Relaxed crystal structures

Li4Ti5V6S24 (R-3), relaxed in r2SCAN:
{"group": "R-3", "cell": {"a": 11.691, "c": 18.475}, "sites": [["Li", "3a", 0, 0, 0], ["Li", "3b", 0, 0, 0.5], ["Li", "6c", 0, 0, 0.1635], ["Ti", "6c", 0, 0, 0.3321], ["Ti", "9e", 0.5, 0, 0], ["V", "18f", 0.1586, 0.318, 0.0002], ["S", "18f", 0.174, 0.0002, 0.0786], ["S", "18f", 0.6713, -0.0003, 0.0751], ["S", "18f", 0.498, 0.1655, 0.0764], ["S", "18f", 0.1663, 0.4985, 0.0756]]}
